Relaxed structures from a DFT study of Ti at the coincidence interface of Ru(0001) with Al-terminated α-Al2O3(0001)

They can include metastable forms and reference structures, such as a clean host or a free molecule. Learned potentials proposed many of the starting structures, and made any amorphous part.

A periodic cell (Al32O48Ru83Ti), relaxed in r2SCAN with the first 28 atoms held:
164
Lattice="8.113 4.684 0 -8.113 4.684 0 0 0 24.559" pbc="T T T"
O 1.325 0.843 20.121
O 0.068 3.117 20.121
O 2.665 3.068 20.121
O -2.732 3.185 20.121
O 5.381 3.185 20.121
O -1.391 5.41 20.121
O 6.722 5.41 20.121
O -3.988 5.459 20.121
O 1.325 5.527 20.121
O 4.125 5.459 20.121
O 0.068 7.801 20.121
O 2.665 7.752 20.121
Al -1.352 2.343 20.735
Al -5.408 4.685 20.735
Al 2.705 4.685 20.735
Al -1.352 7.027 20.735
Ru 0.008 1.559 23.191
Ru 2.704 1.57 23.191
Ru -4.048 3.901 23.191
Ru -1.353 3.912 23.191
Ru 1.346 3.899 23.191
Ru 4.064 3.901 23.191
Ru 6.76 3.912 23.191
Ru -2.71 6.241 23.191
Ru 0.008 6.243 23.191
Ru 5.403 6.241 23.191
Ru 2.704 6.254 23.191
Ru 1.346 8.583 23.191
Ru -4.053 2.342 0.694
Ru -1.35 2.341 0.663
Ru 1.356 2.344 0.698
Ru -8.109 4.683 0.694
Ru -5.406 4.683 0.664
Ru -2.701 4.684 0.7
Ru 0.005 4.682 0.695
Ru 2.706 4.682 0.661
Ru 5.413 4.683 0.701
Ru -4.052 7.025 0.694
Ru -1.35 7.026 0.664
Ru 1.356 7.026 0.7
Ru -2.7 1.558 2.817
Ru 0.004 1.558 2.815
Ru -4.051 3.899 2.817
Ru -1.347 3.899 2.815
Ru 1.356 3.899 2.831
Ru 4.061 3.897 2.815
Ru -5.402 6.244 2.815
Ru -2.702 6.243 2.818
Ru 0.007 6.242 2.815
Ru 2.707 6.243 2.815
Ru -1.347 8.585 2.817
Ru 1.356 8.583 2.817
Ru -4.048 2.338 4.954
Ru -1.343 2.339 4.962
Ru 1.362 2.338 4.961
Ru -5.399 4.678 4.954
Ru -2.697 4.68 4.96
Ru 0.009 4.679 4.956
Ru 2.713 4.679 4.955
Ru 5.42 4.679 4.96
Ru -4.048 7.022 4.963
Ru -1.344 7.023 4.954
Ru 1.361 7.02 4.968
Ru 0.008 9.362 4.953
Ru -2.694 1.556 7.103
Ru 0.001 1.552 7.086
Ru -6.751 3.897 7.102
Ru -4.044 3.895 7.093
Ru -1.342 3.891 7.088
Ru 1.36 3.899 7.112
Ru 4.075 3.887 7.086
Ru -5.385 6.238 7.085
Ru -2.693 6.239 7.106
Ru 0.016 6.242 7.088
Ru 2.713 6.248 7.086
Ru -1.339 8.579 7.093
Ru -4.037 2.339 9.24
Ru -1.329 2.344 9.241
Ru 1.371 2.347 9.202
Ru -5.393 4.67 9.222
Ru -2.688 4.675 9.231
Ru 0.026 4.67 9.236
Ru 2.71 4.668 9.204
Ru 5.43 4.679 9.221
Ru -1.335 7.019 9.232
Ru 1.362 7.007 9.239
Ru 0.014 9.355 9.239
Ru -4.048 7.022 9.254
Ru 0.018 1.615 11.27
Ru -1.374 3.871 11.297
Ru -4.042 3.963 11.286
Ru 4.09 3.952 11.279
Ru -5.439 6.202 11.277
Ru -2.632 6.202 11.279
Ru 2.666 6.213 11.27
Ru 5.473 6.205 11.277
Ru 0.027 6.281 11.297
Ru 1.417 8.546 11.276
Ru -1.399 8.557 11.286
Ti 1.443 3.847 11.407
Al -0.002 0.002 13.26
Al -4.055 2.349 13.262
Al -4.051 7.023 13.251
Al -0.069 4.727 13.416
O 1.419 3.844 13.514
O 2.576 1.543 13.596
O 0.033 1.691 13.591
O -1.517 3.851 13.592
O 6.63 3.884 13.603
O -4.034 4.034 13.6
O 4.081 4.025 13.592
O 5.492 6.15 13.598
O -2.609 6.155 13.598
O 2.579 6.218 13.586
O 0.028 6.418 13.592
O 1.445 8.507 13.594
Al -1.362 2.332 14.577
Al -5.415 4.693 14.577
Al 2.698 4.691 14.564
Al -1.365 7.048 14.584
Al 1.347 2.335 14.837
Al -2.724 4.682 14.846
Al 5.399 4.689 14.841
Al 1.351 7.045 14.838
O -0.086 3.104 15.717
O 2.7 3.227 15.731
O -6.688 5.412 15.749
O 1.408 5.407 15.715
O 3.954 5.426 15.749
O -1.335 5.552 15.722
O -1.347 0.884 15.755
O -2.63 3.064 15.755
O -5.403 3.225 15.751
O -4.153 5.431 15.751
O -2.632 7.754 15.753
O -0.096 7.773 15.757
Al -0.003 0.006 16.704
Al 4.05 2.345 16.698
Al -0.004 4.686 16.705
Al 4.048 7.028 16.702
Al -1.366 2.341 17.196
Al -5.411 4.686 17.195
Al 2.706 4.685 17.189
Al -1.353 7.037 17.199
O 0.019 1.46 17.947
O 2.786 1.639 17.949
O 4.075 3.793 17.948
O 1.245 3.943 17.944
O -1.268 3.978 17.947
O 0.019 6.136 17.948
O -2.81 6.282 17.946
O 2.78 6.32 17.946
O -4.038 3.794 17.953
O 6.843 3.984 17.955
O 5.294 6.281 17.954
O 1.243 8.628 17.953
Al 1.351 2.344 19.025
Al -2.705 4.685 19.026
Al 5.408 4.685 19.028
Al 1.351 7.028 19.026
Al 0 0.002 19.282
Al -4.057 2.343 19.282
Al 4.056 2.343 19.28
Al 0 4.685 19.282

A periodic cell (Al32O48Ru83Ti), relaxed in r2SCAN with the first 28 atoms held:
164
Lattice="8.113 4.684 0 -8.113 4.684 0 0 0 24.559" pbc="T T T"
O 1.325 0.843 20.121
O 0.068 3.117 20.121
O 2.665 3.068 20.121
O -2.732 3.185 20.121
O 5.381 3.185 20.121
O -1.391 5.41 20.121
O 6.722 5.41 20.121
O -3.988 5.459 20.121
O 1.325 5.527 20.121
O 4.125 5.459 20.121
O 0.068 7.801 20.121
O 2.665 7.752 20.121
Al -1.352 2.343 20.735
Al -5.408 4.685 20.735
Al 2.705 4.685 20.735
Al -1.352 7.027 20.735
Ru 0.008 1.559 23.191
Ru 2.704 1.57 23.191
Ru -4.048 3.901 23.191
Ru -1.353 3.912 23.191
Ru 1.346 3.899 23.191
Ru 4.064 3.901 23.191
Ru 6.76 3.912 23.191
Ru -2.71 6.241 23.191
Ru 0.008 6.243 23.191
Ru 5.403 6.241 23.191
Ru 2.704 6.254 23.191
Ru 1.346 8.583 23.191
Ru 0.002 0.001 0.692
Ru -4.055 2.343 0.695
Ru -1.351 2.344 0.662
Ru 1.353 2.343 0.707
Ru 4.057 2.344 0.692
Ru -5.409 4.685 0.661
Ru -2.702 4.685 0.699
Ru 0.001 4.684 0.692
Ru 2.705 4.684 0.662
Ru 5.409 4.684 0.699
Ru -1.351 7.027 0.666
Ru 1.353 7.028 0.699
Ru 0.001 1.56 2.821
Ru 2.704 1.563 2.822
Ru -6.763 3.905 2.822
Ru -4.056 3.902 2.815
Ru -1.35 3.904 2.822
Ru 1.35 3.903 2.821
Ru 4.055 3.901 2.821
Ru 6.76 3.905 2.814
Ru -2.706 6.245 2.814
Ru 0.001 6.245 2.814
Ru 2.704 6.248 2.814
Ru 5.406 6.245 2.814
Ru -1.357 2.345 4.947
Ru 4.061 2.345 4.948
Ru -5.41 4.68 4.947
Ru -0.005 4.686 4.948
Ru 2.709 4.686 4.948
Ru -0.001 9.362 4.948
Ru -4.057 2.341 4.952
Ru 1.352 2.342 4.986
Ru -2.705 4.685 4.959
Ru 5.409 4.685 4.958
Ru -1.353 7.027 4.954
Ru 1.352 7.026 4.959
Ru -0.003 1.556 7.082
Ru -6.764 3.909 7.098
Ru -4.054 3.904 7.095
Ru -1.347 3.904 7.097
Ru 1.348 3.909 7.084
Ru 4.054 3.898 7.098
Ru 6.759 3.907 7.096
Ru -5.403 6.246 7.083
Ru -2.707 6.244 7.096
Ru 0.002 6.244 7.096
Ru 2.702 6.248 7.095
Ru 5.407 6.242 7.096
Ru -4.057 2.342 9.247
Ru -1.366 2.355 9.228
Ru 4.069 2.355 9.248
Ru -5.412 4.667 9.228
Ru -2.703 4.683 9.226
Ru -0.018 4.689 9.248
Ru 2.721 4.691 9.228
Ru 5.407 4.684 9.226
Ru -1.353 7.027 9.235
Ru 1.353 7.029 9.225
Ru 0.004 9.35 9.248
Ti 1.351 2.341 9.293
Ru -0.01 1.604 11.287
Ru -6.704 3.88 11.282
Ru -1.4 3.868 11.282
Ru 1.394 3.892 11.287
Ru 6.696 3.874 11.282
Ru -4.048 3.967 11.278
Ru 4.05 3.965 11.282
Ru -5.44 6.216 11.288
Ru -2.646 6.205 11.281
Ru 2.647 6.223 11.278
Ru 5.459 6.208 11.278
Ru 0.008 6.316 11.28
Al -0.001 0.009 13.284
Al -4.056 2.343 13.281
Al 0.008 4.683 13.285
Al -4.062 7.021 13.284
O 2.572 1.534 13.611
O 0.042 1.691 13.611
O 1.443 3.804 13.611
O -1.476 3.869 13.585
O 6.635 3.87 13.586
O -4.025 4.033 13.59
O 4.089 4.029 13.585
O -2.611 6.154 13.586
O 2.579 6.209 13.59
O 5.505 6.155 13.59
O 0.034 6.373 13.586
O 1.445 8.498 13.585
Al -1.349 2.343 14.577
Al -5.41 4.687 14.577
Al 2.704 4.683 14.577
Al -1.352 7.027 14.572
Al 1.353 2.343 14.85
Al -2.705 4.685 14.838
Al 5.41 4.686 14.838
Al 1.353 7.026 14.838
O -1.342 0.876 15.747
O -2.627 3.066 15.743
O -5.397 3.218 15.743
O -4.143 5.427 15.747
O 1.43 5.409 15.747
O 3.969 5.428 15.743
O -1.339 5.562 15.742
O -2.626 7.749 15.742
O -0.088 7.77 15.742
O -0.092 3.085 15.756
O 2.718 3.223 15.756
O -6.681 5.404 15.756
Al 0 0 16.7
Al -4.056 2.343 16.698
Al 4.058 2.342 16.7
Al 0 4.686 16.7
Al -1.35 2.344 17.191
Al -5.41 4.686 17.191
Al 2.705 4.683 17.191
Al -1.352 7.027 17.189
O 0.022 1.451 17.953
O 2.79 1.636 17.953
O -4.035 3.794 17.95
O 4.08 3.795 17.953
O 1.246 3.941 17.953
O -1.268 3.979 17.953
O 6.846 3.977 17.951
O 0.022 6.137 17.951
O -2.809 6.283 17.95
O 2.79 6.319 17.95
O 5.304 6.284 17.95
O 1.246 8.623 17.953
Al 1.353 2.343 19.022
Al -2.704 4.685 19.022
Al 5.409 4.685 19.022
Al 1.353 7.027 19.022
Al 0.001 0.001 19.278
Al -4.056 2.343 19.277
Al 4.057 2.343 19.278
Al 0.001 4.685 19.278

A periodic cell (Al32O48Ru83Ti), relaxed in r2SCAN with the first 28 atoms held:
164
Lattice="8.113 4.684 0 -8.113 4.684 0 0 0 24.559" pbc="T T T"
O 1.325 0.843 20.121
O 0.068 3.117 20.121
O 2.665 3.068 20.121
O -2.732 3.185 20.121
O 5.381 3.185 20.121
O -1.391 5.41 20.121
O 6.722 5.41 20.121
O -3.988 5.459 20.121
O 1.325 5.527 20.121
O 4.125 5.459 20.121
O 0.068 7.801 20.121
O 2.665 7.752 20.121
Al -1.352 2.343 20.735
Al -5.408 4.685 20.735
Al 2.705 4.685 20.735
Al -1.352 7.027 20.735
Ru 0.008 1.559 23.191
Ru 2.704 1.57 23.191
Ru -4.048 3.901 23.191
Ru -1.353 3.912 23.191
Ru 1.346 3.899 23.191
Ru 4.064 3.901 23.191
Ru 6.76 3.912 23.191
Ru -2.71 6.241 23.191
Ru 0.008 6.243 23.191
Ru 5.403 6.241 23.191
Ru 2.704 6.254 23.191
Ru 1.346 8.583 23.191
Ru 0.001 0.001 0.692
Ru -4.055 2.344 0.692
Ru -1.351 2.343 0.668
Ru 1.353 2.344 0.698
Ru 4.058 2.343 0.694
Ru -5.407 4.684 0.663
Ru -2.704 4.684 0.698
Ru 0.002 4.684 0.692
Ru 2.704 4.684 0.663
Ru 5.411 4.685 0.698
Ru -1.351 7.028 0.663
Ru 1.353 7.027 0.701
Ru -2.705 1.561 2.821
Ru 0 1.561 2.821
Ru 2.705 1.562 2.814
Ru -4.054 3.901 2.822
Ru -1.353 3.904 2.821
Ru 1.349 3.902 2.821
Ru 4.056 3.902 2.814
Ru 6.761 3.907 2.822
Ru -2.706 6.246 2.814
Ru 0 6.245 2.814
Ru 2.703 6.247 2.814
Ru 1.351 8.587 2.814
Ru -4.062 2.344 4.948
Ru 0.004 4.686 4.947
Ru -0.001 9.363 4.947
Ru -1.353 2.342 4.981
Ru 1.357 2.345 4.953
Ru 4.055 2.342 4.952
Ru -5.41 4.685 4.952
Ru -2.709 4.687 4.953
Ru 2.704 4.685 4.952
Ru 5.408 4.679 4.953
Ru -1.352 7.026 4.952
Ru 1.352 7.026 4.958
Ru 0.003 1.556 7.083
Ru -6.761 3.907 7.096
Ru -4.054 3.898 7.096
Ru -1.35 3.91 7.083
Ru 1.346 3.904 7.097
Ru 4.052 3.904 7.095
Ru 6.764 3.908 7.096
Ru -5.408 6.242 7.094
Ru -2.703 6.248 7.095
Ru -0.004 6.244 7.095
Ru 2.706 6.243 7.096
Ru 5.402 6.245 7.082
Ru 4.056 2.342 9.246
Ru -4.071 2.355 9.247
Ru 1.366 2.354 9.226
Ru -5.407 4.684 9.227
Ru -2.722 4.691 9.227
Ru 0.016 4.69 9.247
Ru 2.703 4.683 9.227
Ru 5.411 4.666 9.226
Ru -1.352 7.029 9.227
Ru 1.352 7.026 9.233
Ru -0.005 9.351 9.247
Ti -1.354 2.342 9.291
Ru 2.652 1.53 11.278
Ru 0.019 1.603 11.286
Ru -6.701 3.869 11.28
Ru -1.397 3.9 11.286
Ru 1.396 3.861 11.281
Ru 6.702 3.888 11.282
Ru -4.04 3.964 11.281
Ru 4.056 3.966 11.278
Ru -2.649 6.216 11.277
Ru 2.643 6.212 11.281
Ru 5.435 6.21 11.285
Ru 0.001 6.316 11.281
Al 0.003 0.009 13.285
Al 4.057 2.343 13.28
Al -0.008 4.682 13.285
Al 4.063 7.021 13.285
O 2.577 1.528 13.591
O 0.028 1.692 13.61
O 1.445 3.814 13.583
O -1.478 3.862 13.61
O 6.637 3.869 13.583
O -4.024 4.029 13.583
O 4.092 4.031 13.591
O -2.611 6.152 13.591
O 2.58 6.211 13.586
O 5.508 6.157 13.61
O 0.033 6.372 13.586
O 1.446 8.497 13.586
Al -1.352 2.343 14.59
Al -5.407 4.684 14.573
Al 2.704 4.684 14.573
Al -1.352 7.027 14.573
Al 1.35 2.342 14.841
Al -2.701 4.683 14.841
Al 5.41 4.688 14.841
Al 1.353 7.027 14.836
O -5.396 3.218 15.742
O 2.715 3.219 15.743
O -6.681 5.405 15.747
O -4.144 5.426 15.743
O 1.429 5.407 15.742
O 3.965 5.427 15.747
O -1.339 5.564 15.747
O -2.626 7.751 15.743
O -0.088 7.771 15.741
O -1.342 0.875 15.757
O -2.627 3.068 15.757
O -0.086 3.085 15.757
Al 0.001 0 16.701
Al -4.056 2.343 16.7
Al 4.057 2.343 16.697
Al 0.001 4.685 16.7
Al -1.352 2.343 17.197
Al -5.409 4.685 17.19
Al 2.706 4.685 17.19
Al -1.352 7.026 17.19
O 0.023 1.451 17.954
O 2.79 1.636 17.95
O -4.036 3.794 17.952
O 4.079 3.793 17.95
O 1.248 3.942 17.952
O -1.267 3.979 17.954
O 6.846 3.976 17.952
O 0.023 6.137 17.951
O -2.81 6.282 17.95
O 2.788 6.32 17.951
O 5.302 6.282 17.954
O 1.247 8.623 17.951
Al 1.353 2.343 19.022
Al -2.704 4.685 19.022
Al 5.409 4.684 19.022
Al 1.353 7.027 19.022
Al 0.001 0.001 19.278
Al -4.056 2.343 19.278
Al 4.057 2.343 19.277
Al 0.001 4.685 19.278

A periodic cell (Al32O48Ru83Ti), relaxed in r2SCAN with the first 28 atoms held:
164
Lattice="8.113 4.684 0 -8.113 4.684 0 0 0 24.559" pbc="T T T"
O 1.325 0.843 20.121
O 0.068 3.117 20.121
O 2.665 3.068 20.121
O -2.732 3.185 20.121
O 5.381 3.185 20.121
O -1.391 5.41 20.121
O 6.722 5.41 20.121
O -3.988 5.459 20.121
O 1.325 5.527 20.121
O 4.125 5.459 20.121
O 0.068 7.801 20.121
O 2.665 7.752 20.121
Al -1.352 2.343 20.735
Al -5.408 4.685 20.735
Al 2.705 4.685 20.735
Al -1.352 7.027 20.735
Ru 0.008 1.559 23.191
Ru 2.704 1.57 23.191
Ru -4.048 3.901 23.191
Ru -1.353 3.912 23.191
Ru 1.346 3.899 23.191
Ru 4.064 3.901 23.191
Ru 6.76 3.912 23.191
Ru -2.71 6.241 23.191
Ru 0.008 6.243 23.191
Ru 5.403 6.241 23.191
Ru 2.704 6.254 23.191
Ru 1.346 8.583 23.191
Ru 0.001 0.001 0.702
Ru -4.054 2.342 0.693
Ru -1.351 2.342 0.662
Ru 1.353 2.341 0.699
Ru 4.057 2.342 0.693
Ru -5.409 4.686 0.662
Ru -2.703 4.685 0.702
Ru 0.001 4.686 0.693
Ru 2.705 4.685 0.667
Ru 5.41 4.686 0.698
Ru -1.35 7.027 0.662
Ru 1.352 7.027 0.698
Ru 0.001 1.56 2.823
Ru 2.702 1.562 2.823
Ru -4.056 3.902 2.816
Ru -1.352 3.905 2.816
Ru 1.35 3.904 2.815
Ru 4.057 3.902 2.815
Ru 6.76 3.905 2.823
Ru -2.706 6.245 2.815
Ru 0.001 6.247 2.823
Ru 2.705 6.247 2.815
Ru 5.409 6.244 2.823
Ru 1.351 8.587 2.823
Ru -1.356 2.345 4.949
Ru -5.405 4.686 4.949
Ru -1.353 7.021 4.949
Ru 0 0 4.984
Ru -4.058 2.342 4.953
Ru 1.356 2.345 4.955
Ru 4.056 2.342 4.952
Ru -2.705 4.684 4.96
Ru -0.001 4.683 4.953
Ru 2.704 4.684 4.954
Ru 5.404 4.686 4.955
Ru 1.353 7.022 4.955
Ru -2.703 1.562 7.099
Ru 0 1.561 7.088
Ru 2.703 1.561 7.099
Ru -6.761 3.903 7.088
Ru -4.057 3.897 7.097
Ru -1.347 3.906 7.097
Ru 1.346 3.906 7.097
Ru 4.057 3.897 7.097
Ru 6.76 3.904 7.087
Ru -2.71 6.249 7.097
Ru 0 6.247 7.098
Ru 2.709 6.249 7.097
Ru -4.054 2.341 9.245
Ru -1.367 2.349 9.231
Ru 1.368 2.349 9.23
Ru 4.054 2.341 9.245
Ru -5.395 4.694 9.231
Ru -2.704 4.685 9.23
Ru 0 4.687 9.245
Ru 2.705 4.684 9.232
Ru 5.396 4.695 9.23
Ru -1.349 7.01 9.231
Ru 1.35 7.01 9.23
Ti -0.001 0 9.343
Ru 2.635 1.526 11.284
Ru 0.004 1.669 11.305
Ru -1.408 3.881 11.279
Ru 1.405 3.876 11.28
Ru 6.667 3.853 11.305
Ru -4.047 3.963 11.279
Ru 4.056 3.964 11.28
Ru -2.656 6.209 11.279
Ru 2.653 6.215 11.28
Ru 5.476 6.203 11.285
Ru 0.005 6.325 11.285
Ru 1.444 8.532 11.305
Al 0.001 0.001 13.241
Al -4.056 2.343 13.278
Al 4.058 2.342 13.278
Al 0 4.684 13.278
O 2.578 1.525 13.583
O 0.035 1.679 13.602
O 1.446 3.811 13.59
O -1.477 3.867 13.589
O 6.642 3.875 13.602
O -4.025 4.032 13.589
O 4.091 4.031 13.59
O -2.609 6.156 13.589
O 2.578 6.212 13.59
O 5.504 6.154 13.583
O 0.032 6.374 13.583
O 1.437 8.499 13.602
Al -1.35 2.341 14.576
Al -5.411 4.685 14.576
Al 2.705 4.685 14.575
Al -1.35 7.029 14.576
Al 1.351 2.34 14.841
Al -2.704 4.685 14.837
Al 5.412 4.684 14.841
Al 1.352 7.03 14.841
O -2.628 3.065 15.742
O -0.088 3.086 15.746
O -5.396 3.219 15.746
O 2.717 3.219 15.743
O -4.144 5.429 15.742
O 1.429 5.408 15.743
O 3.969 5.428 15.743
O -1.339 5.56 15.742
O -2.626 7.749 15.746
O -1.344 0.881 15.753
O -6.678 5.409 15.752
O -0.089 7.764 15.753
Al 0.001 0.001 16.697
Al -4.056 2.343 16.698
Al 4.058 2.342 16.698
Al 0 4.684 16.698
Al -1.352 2.341 17.19
Al -5.41 4.686 17.19
Al 2.705 4.685 17.19
Al -1.35 7.028 17.19
O -4.035 3.795 17.95
O -1.268 3.977 17.95
O -2.809 6.282 17.95
O 0.023 1.452 17.952
O 2.791 1.636 17.952
O 4.079 3.794 17.95
O 1.247 3.94 17.95
O 6.846 3.978 17.952
O 0.022 6.135 17.952
O 2.789 6.32 17.95
O 5.302 6.284 17.952
O 1.246 8.624 17.952
Al 1.353 2.343 19.022
Al -2.704 4.685 19.021
Al 5.409 4.685 19.022
Al 1.353 7.027 19.022
Al 0.001 0.001 19.277
Al -4.056 2.343 19.277
Al 4.057 2.343 19.277
Al 0.001 4.685 19.278

A slab (Al32O48Ru83Ti), relaxed in r2SCAN with the first 28 atoms held:
164
Lattice="8.113 4.684 0 -8.113 4.684 0 0 0 35.43" pbc="T T F"
O 1.324 0.843 13.208
O 0.068 3.117 13.208
O 2.665 3.068 13.208
O -2.732 3.185 13.208
O 5.381 3.185 13.208
O -1.392 5.41 13.208
O 6.721 5.41 13.208
O -3.989 5.459 13.208
O 1.324 5.527 13.208
O 4.124 5.459 13.208
O 0.068 7.801 13.208
O 2.665 7.752 13.208
Al -1.352 2.343 13.822
Al -5.409 4.685 13.822
Al 2.704 4.685 13.822
Al -1.352 7.027 13.822
Ru 0.008 1.559 16.278
Ru 2.703 1.57 16.278
Ru -4.049 3.901 16.278
Ru -1.353 3.912 16.278
Ru 1.346 3.899 16.278
Ru 4.064 3.901 16.278
Ru 6.76 3.912 16.278
Ru -2.711 6.241 16.278
Ru 0.008 6.243 16.278
Ru 5.402 6.241 16.278
Ru 2.703 6.254 16.278
Ru 1.346 8.583 16.278
Al 0 0.001 6.501
Al -4.056 2.343 6.501
Al 4.057 2.343 6.501
Al 0 4.685 6.501
O 2.595 1.543 6.692
O 0.039 1.667 6.692
O 1.423 3.818 6.692
O -1.462 3.885 6.692
O 6.651 3.885 6.692
O -4.018 4.009 6.692
O 4.095 4.009 6.692
O -2.633 6.16 6.692
O 2.595 6.227 6.692
O 5.48 6.16 6.692
O 0.039 6.351 6.692
O 1.423 8.502 6.692
Al -1.352 2.343 7.596
Al -5.409 4.685 7.596
Al 2.704 4.685 7.596
Al -1.352 7.027 7.596
Al 1.352 2.343 7.854
Al -2.704 4.685 7.854
Al 5.409 4.685 7.854
Al 1.352 7.027 7.854
O -1.35 0.883 8.86
O -2.617 3.071 8.86
O -0.089 3.074 8.86
O -5.407 3.225 8.86
O 2.706 3.225 8.86
O -6.673 5.413 8.86
O -4.145 5.416 8.86
O 1.44 5.413 8.86
O 3.968 5.416 8.86
O -1.35 5.567 8.86
O -2.617 7.755 8.86
O -0.089 7.758 8.86
Al 0 0.001 9.742
Al -4.056 2.343 9.742
Al 4.057 2.343 9.742
Al 0 4.685 9.742
Al -1.352 2.343 10.195
Al -5.409 4.685 10.195
Al 2.704 4.685 10.195
Al -1.352 7.027 10.195
O 0.01 1.455 11.06
O 2.792 1.625 11.06
O -4.046 3.797 11.06
O 4.067 3.797 11.06
O 1.254 3.949 11.059
O -1.264 3.967 11.06
O 6.849 3.967 11.06
O 0.01 6.139 11.06
O -2.802 6.291 11.059
O 2.792 6.309 11.06
O 5.311 6.291 11.059
O 1.254 8.633 11.059
Al 1.352 2.343 12.045
Al -2.704 4.685 12.045
Al 5.409 4.685 12.045
Al 1.352 7.027 12.045
Al 0 0.001 12.316
Al -4.056 2.343 12.316
Al 4.057 2.343 12.316
Al 0 4.685 12.316
Ru 0 0 18.331
Ru -4.056 2.343 18.331
Ru -1.353 2.342 18.306
Ru 1.352 2.346 18.332
Ru 4.057 2.343 18.331
Ru -5.409 4.684 18.306
Ru -2.704 4.685 18.334
Ru 0.003 4.683 18.329
Ru 2.702 4.683 18.304
Ru 5.409 4.685 18.334
Ru -1.353 7.027 18.306
Ru 1.352 7.027 18.335
Ru -2.705 1.562 20.461
Ru -0.002 1.563 20.46
Ru 2.703 1.563 20.46
Ru -4.058 3.903 20.46
Ru -1.353 3.902 20.46
Ru 1.349 3.902 20.479
Ru 4.054 3.901 20.46
Ru 6.759 3.904 20.46
Ru -2.708 6.246 20.461
Ru 0 6.245 20.46
Ru 2.701 6.246 20.46
Ru 1.35 8.586 20.461
Ru -4.058 2.343 22.6
Ru -1.354 2.342 22.607
Ru 1.351 2.342 22.603
Ru 4.055 2.342 22.611
Ru -5.409 4.683 22.596
Ru -2.708 4.684 22.6
Ru -0.002 4.684 22.602
Ru 2.703 4.684 22.598
Ru 5.408 4.684 22.6
Ru 8.11 4.683 22.599
Ru -1.354 7.027 22.596
Ru 1.351 7.026 22.611
Ru -2.705 1.562 24.744
Ru -0.007 1.563 24.73
Ru 2.707 1.563 24.73
Ru -4.059 3.904 24.736
Ru -1.355 3.898 24.73
Ru 4.055 3.899 24.731
Ru 6.759 3.903 24.736
Ru -2.707 6.246 24.744
Ru 0.002 6.248 24.73
Ru 2.699 6.248 24.731
Ru 1.35 8.587 24.744
Ru 1.351 3.904 24.757
Ru -4.051 2.346 26.871
Ru -1.343 2.349 26.885
Ru 4.049 2.348 26.887
Ru 1.353 2.355 26.879
Ru -5.409 4.681 26.869
Ru -2.708 4.689 26.871
Ru 0.011 4.68 26.879
Ru 2.695 4.68 26.877
Ru 5.414 4.689 26.871
Ru -1.356 7.029 26.869
Ru 1.353 7.018 26.887
Ru 0.001 9.365 26.87
Ru -0.016 1.534 28.924
Ru -2.705 1.562 28.921
Ru -6.76 3.905 28.921
Ru -4.056 3.905 28.928
Ru -1.385 3.905 28.924
Ru 4.089 3.905 28.924
Ru 6.761 3.905 28.928
Ru -5.393 6.221 28.924
Ru -2.704 6.247 28.921
Ru -0.014 6.273 28.924
Ru 2.721 6.275 28.924
Ti 1.352 3.905 29.032
